Relaxed structures: F-43m GaAs(110) on P41212 SiO2(100)

3 cells of GaAs(110) on 2 of SiO2(100), with [1-1-2] along [001]; the film is strained by +1.2% and −0.9% in the plane and +0.1% along its normal. The learned potential PET-MAD placed the film on the substrate, for up to three pairs of terminations. DFT then relaxed up to 6 Å on each side of the interface, with the rest of the substrate held and the rest of the film rigid, and the same atoms of each slab alone.

The interface (36 As, 36 Ga, 64 O and 32 Si atoms), relaxed in r2SCAN+rVV10:
168
Lattice="0 6.8552 0 -9.9073 0 0 0 0 56" pbc="T T F"
O -8.771 3.572 6.762
O -3.817 3.572 6.762
O -9.279 6.293 7.241
O -4.325 6.293 7.241
O -6.868 5.474 7.321
O -1.915 5.474 7.321
Si -8.415 4.84 7.524
Si -3.462 4.84 7.524
Si -5.82 6.593 7.566
Si -0.867 6.593 7.566
O -6.242 1.179 8.032
O -1.288 1.179 8.032
O -8.565 4.765 9.182
O -3.611 4.765 9.182
Si -6.471 1.758 9.557
Si -1.517 1.758 9.557
O -8.001 2.177 9.754
O -3.048 2.177 9.754
O -5.515 3.012 9.841
O -0.561 3.012 9.841
Si -8.929 3.47 10.064
Si -3.975 3.47 10.064
O -6.112 0.462 10.466
O -1.158 0.462 10.466
O -8.733 3.877 11.613
O -3.779 3.877 11.613
Si -5.918 0 12.009
Si -0.964 0 12.009
O -9.338 6.405 12.219
O -4.385 6.405 12.219
O -6.862 5.591 12.347
O -1.908 5.591 12.347
Si -8.395 5.141 12.557
Si -3.441 5.141 12.557
O -6.256 1.264 12.952
O -1.303 1.264 12.952
O -8.605 4.691 14.09
O -3.651 4.691 14.09
Si -6.466 1.714 14.485
Si -1.513 1.714 14.485
O -7.999 2.164 14.696
O -3.046 2.164 14.696
O -5.523 2.978 14.824
O -0.569 2.978 14.824
Si -8.943 3.428 15.034
Si -3.989 3.428 15.034
O -6.128 0.45 15.429
O -1.174 0.45 15.429
O -8.733 3.877 16.567
O -3.779 3.877 16.567
Si -5.918 0 16.962
Si -0.964 0 16.962
O -9.338 6.405 17.172
O -4.385 6.405 17.172
O -6.862 5.591 17.3
O -1.908 5.591 17.3
Si -8.395 5.141 17.511
Si -3.441 5.141 17.511
O -6.256 1.264 17.906
O -1.303 1.264 17.906
O -8.605 4.691 19.044
O -3.651 4.691 19.044
Si -6.466 1.714 19.439
Si -1.513 1.714 19.439
O -7.999 2.164 19.649
O -3.046 2.164 19.649
O -5.523 2.978 19.777
O -0.569 2.978 19.777
Si -8.943 3.428 19.987
Si -3.989 3.428 19.987
O -6.181 0.424 20.317
O -1.112 0.505 20.457
O -8.817 3.841 21.542
O -3.685 3.84 21.525
O -4.25 6.379 21.701
Si -5.834 6.644 21.735
O -6.756 5.336 21.907
Si -0.873 0.027 21.992
O -9.239 6.389 22.213
Si -3.369 5.197 22.348
O -1.81 5.587 22.278
Si -8.276 5.09 22.407
O -6.192 0.756 22.942
O -1.276 1.234 22.991
O -3.863 5.045 23.889
O -8.182 4.653 23.971
O -5.506 2.975 24.062
Si -6.316 1.595 24.28
O -7.899 1.963 24.388
Si -1.462 2.047 24.389
O -0.338 3.225 24.42
O -2.949 2.696 24.491
Si -4.208 3.704 24.734
Si -8.681 3.33 24.775
O -5.764 0.729 25.553
O -1.216 1.146 25.673
Ga -5.275 3.715 26.921
As -1.677 5.253 26.863
As -4.815 1.26 27.031
As -7.922 3.66 26.984
Ga -2.316 0.706 27.064
Ga -9.304 5.579 27.445
Ga -9.006 2.361 28.894
Ga -5.672 0.021 28.977
As -8.133 0.1 29.021
As -1.569 2.161 28.967
Ga -2.313 4.493 29.046
As -4.767 4.62 29.084
As -4.816 1.15 30.982
Ga -2.334 1.109 31.009
As -8.151 3.437 30.95
Ga -5.688 3.431 30.999
Ga -8.968 5.739 31.013
As -1.505 5.672 31.019
Ga -5.661 0.004 32.992
Ga -8.963 2.289 32.992
As -1.519 2.282 32.992
As -4.822 4.567 32.992
Ga -2.358 4.574 32.992
As -8.124 6.853 32.992
As -4.822 1.14 34.992
Ga -2.358 1.147 34.992
As -8.124 3.425 34.992
Ga -5.661 3.432 34.992
Ga -8.963 5.717 34.992
As -1.519 5.71 34.992
Ga -5.661 0.004 36.992
Ga -8.963 2.289 36.992
As -1.519 2.282 36.992
As -4.822 4.567 36.992
Ga -2.358 4.574 36.992
As -8.124 6.853 36.992
As -4.822 1.14 38.992
Ga -2.358 1.147 38.993
As -8.124 3.425 38.992
Ga -5.661 3.432 38.993
Ga -8.963 5.717 38.993
As -1.519 5.71 38.992
Ga -5.661 0.004 40.993
Ga -8.963 2.289 40.993
As -1.519 2.282 40.993
As -4.822 4.567 40.993
Ga -2.358 4.574 40.993
As -8.124 6.853 40.993
As -4.822 1.14 42.993
Ga -2.358 1.147 42.993
As -8.124 3.425 42.993
Ga -5.661 3.432 42.993
Ga -8.963 5.717 42.993
As -1.519 5.71 42.993
Ga -8.972 2.276 44.975
As -1.534 2.261 45.007
As -4.836 4.546 45.007
Ga -2.367 4.561 44.975
As -8.139 6.831 45.007
Ga -5.67 6.847 44.975
As -4.814 1.142 46.974
As -8.116 3.427 46.974
As -1.511 5.712 46.974
Ga -2.346 1.152 47.073
Ga -5.648 3.437 47.073
Ga -8.951 5.722 47.073
Ga -9.199 1.955 48.56
Ga -2.594 4.24 48.56
Ga -5.896 6.525 48.56
As -1.622 2.124 49.225
As -4.925 4.41 49.225
As -8.227 6.695 49.225

The strained slab of F-43m GaAs(110) alone (36 As and 36 Ga atoms), relaxed in r2SCAN+rVV10:
72
Lattice="0 6.8552 0 -9.9073 0 0 0 0 35.84" pbc="T T F"
As -4.922 0.994 6.695
As -8.225 3.28 6.695
As -1.62 5.565 6.695
Ga -2.594 0.821 7.364
Ga -5.896 3.106 7.365
Ga -9.198 5.391 7.364
Ga -5.652 0.028 8.844
Ga -8.954 2.313 8.844
Ga -2.349 4.598 8.844
As -8.118 0.014 8.94
As -1.513 2.299 8.941
As -4.815 4.585 8.941
As -4.835 1.13 10.901
Ga -2.368 1.146 10.94
As -8.138 3.415 10.901
Ga -5.67 3.431 10.94
Ga -8.972 5.716 10.94
As -1.533 5.7 10.901
As -8.127 0.006 12.919
Ga -5.663 0.013 12.919
Ga -8.966 2.298 12.919
As -1.522 2.291 12.919
As -4.824 4.576 12.919
Ga -2.361 4.583 12.919
As -4.824 1.148 14.919
Ga -2.361 1.155 14.919
As -8.127 3.433 14.919
Ga -5.663 3.44 14.919
Ga -8.966 5.725 14.919
As -1.522 5.718 14.919
As -8.127 0.006 16.919
Ga -5.663 0.013 16.919
Ga -8.966 2.298 16.919
As -1.522 2.291 16.919
As -4.824 4.576 16.919
Ga -2.361 4.583 16.919
As -4.824 1.148 18.92
Ga -2.361 1.155 18.92
As -8.127 3.433 18.92
Ga -5.663 3.44 18.92
Ga -8.966 5.725 18.92
As -1.522 5.718 18.92
As -8.127 0.006 20.92
Ga -5.663 0.013 20.92
Ga -8.966 2.298 20.92
As -1.522 2.291 20.92
As -4.824 4.576 20.92
Ga -2.361 4.583 20.92
As -4.824 1.148 22.92
Ga -2.361 1.155 22.92
As -8.127 3.433 22.92
Ga -5.663 3.44 22.92
Ga -8.966 5.725 22.92
As -1.522 5.718 22.92
Ga -5.672 0 24.903
Ga -8.975 2.285 24.903
As -1.536 2.269 24.934
As -4.839 4.554 24.934
Ga -2.37 4.57 24.903
As -8.141 6.84 24.934
As -4.816 1.15 26.902
As -8.118 3.435 26.902
As -1.514 5.72 26.902
Ga -2.348 1.16 27
Ga -5.651 3.445 27
Ga -8.953 5.73 27
Ga -9.201 1.963 28.487
Ga -2.597 4.249 28.487
Ga -5.899 6.534 28.487
As -1.625 2.133 29.153
As -4.927 4.418 29.153
As -8.23 6.703 29.153

The interface (36 As, 36 Ga, 64 O and 32 Si atoms), relaxed in r2SCAN+rVV10:
168
Lattice="0 6.8552 0 -9.9073 0 0 0 0 57.6" pbc="T T F"
O -6.232 0.324 6.823
O -1.278 0.324 6.823
Si -5.951 0.175 8.3
Si -0.997 0.175 8.3
O -9.335 6.581 8.769
O -4.381 6.581 8.769
O -6.78 5.717 9.082
O -1.826 5.717 9.082
O -6.258 1.395 9.37
O -1.304 1.395 9.37
Si -8.303 5.606 9.374
Si -3.35 5.606 9.374
O -8.747 4.533 10.423
O -3.793 4.533 10.423
Si -6.527 1.703 10.908
Si -1.573 1.703 10.908
O -8.092 2.079 11.142
O -3.138 2.079 11.142
O -5.634 2.967 11.388
O -0.68 2.967 11.388
Si -9.031 3.332 11.499
Si -4.078 3.332 11.499
O -6.164 0.414 11.822
O -1.21 0.414 11.822
O -8.733 3.877 12.973
O -3.779 3.877 12.973
Si -5.918 0 13.368
Si -0.964 0 13.368
O -9.338 6.405 13.578
O -4.385 6.405 13.578
O -6.862 5.591 13.706
O -1.908 5.591 13.706
Si -8.395 5.141 13.916
Si -3.441 5.141 13.916
O -6.256 1.264 14.312
O -1.303 1.264 14.312
O -8.605 4.691 15.45
O -3.651 4.691 15.45
Si -6.466 1.714 15.845
Si -1.513 1.714 15.845
O -7.999 2.164 16.055
O -3.046 2.164 16.055
O -5.523 2.978 16.183
O -0.569 2.978 16.183
Si -8.943 3.428 16.393
Si -3.989 3.428 16.393
O -6.128 0.45 16.789
O -1.174 0.45 16.789
O -8.733 3.877 17.926
O -3.779 3.877 17.926
Si -5.918 0 18.322
Si -0.964 0 18.322
O -9.338 6.405 18.532
O -4.385 6.405 18.532
O -6.862 5.591 18.66
O -1.908 5.591 18.66
Si -8.395 5.141 18.87
Si -3.441 5.141 18.87
O -6.256 1.264 19.265
O -1.303 1.264 19.265
O -8.605 4.691 20.403
O -3.651 4.691 20.403
Si -6.466 1.714 20.799
Si -1.513 1.714 20.799
O -7.999 2.164 21.009
O -3.046 2.164 21.009
O -5.523 2.978 21.137
O -0.569 2.978 21.137
Si -8.943 3.428 21.347
Si -3.989 3.428 21.347
O -1.2 0.359 21.599
O -6.135 0.604 21.939
O -8.692 3.824 22.887
O -3.765 3.903 22.87
O -9.18 6.38 23.126
Si -0.834 6.772 23.096
Si -5.848 6.819 23.399
O -6.729 5.467 23.504
O -1.788 5.544 23.533
O -4.278 6.449 23.466
Si -8.3 5.161 23.699
Si -3.339 5.169 23.779
O -1.051 1.198 24.015
O -6.235 0.861 24.712
O -3.096 2.056 25.272
O -3.552 4.719 25.32
O -8.634 4.977 25.267
Si -1.488 1.809 25.439
O -0.737 3.254 25.488
O -8.105 2.466 25.552
Si -6.628 1.921 25.867
O -5.495 3.082 25.866
Si -3.883 3.278 25.972
Si -9.164 3.651 26.024
As -0.646 0.366 27.078
O -3.349 3.201 27.494
O -9.19 3.766 27.614
As -6.943 1.645 28.317
Ga -9.462 2.096 28.447
As -3.715 4.387 28.802
Ga -1.917 6.338 28.937
Ga -6.152 3.867 28.977
Ga -6.1 0.503 30.406
Ga -0.081 5.297 30.386
As -3.635 0.592 30.465
As -7.351 5.254 30.517
As -0.472 2.88 30.579
Ga -2.937 2.917 30.65
As -7.034 1.735 32.422
Ga -6.316 4.085 32.506
Ga -9.517 1.76 32.554
As -3.827 4.107 32.576
As -0.485 6.343 32.581
Ga -2.934 6.397 32.562
Ga -6.258 0.649 34.535
As -3.794 0.642 34.534
Ga -2.955 2.934 34.535
As -0.492 2.927 34.534
Ga -9.56 5.219 34.535
As -7.096 5.212 34.534
Ga -9.56 1.791 36.535
As -7.096 1.784 36.535
Ga -6.258 4.076 36.535
As -3.794 4.069 36.535
Ga -2.955 6.362 36.535
As -0.492 6.355 36.535
Ga -6.258 0.649 38.535
As -3.794 0.642 38.535
Ga -2.955 2.934 38.535
As -0.492 2.927 38.535
Ga -9.56 5.219 38.535
As -7.096 5.212 38.535
Ga -9.56 1.791 40.535
As -7.096 1.784 40.535
Ga -6.258 4.076 40.535
As -3.794 4.069 40.535
Ga -2.955 6.362 40.535
As -0.492 6.355 40.535
Ga -6.258 0.649 42.535
As -3.794 0.642 42.535
Ga -2.955 2.934 42.535
As -0.492 2.927 42.535
Ga -9.56 5.219 42.535
As -7.096 5.212 42.535
Ga -9.56 1.791 44.536
As -7.096 1.784 44.536
Ga -6.258 4.076 44.536
As -3.794 4.069 44.536
Ga -2.955 6.362 44.536
As -0.492 6.355 44.536
Ga -6.249 0.636 46.518
As -3.78 0.621 46.55
Ga -2.946 2.921 46.518
As -0.477 2.906 46.55
Ga -9.551 5.206 46.518
As -7.082 5.191 46.55
As -7.105 1.786 48.517
As -3.802 4.071 48.517
As -0.5 6.356 48.517
Ga -9.572 1.797 48.615
Ga -6.27 4.082 48.615
Ga -2.967 6.367 48.615
Ga -6.022 0.315 50.102
Ga -2.719 2.6 50.102
Ga -9.324 4.885 50.102
As -3.691 0.484 50.768
As -0.389 2.769 50.768
As -6.994 5.054 50.768
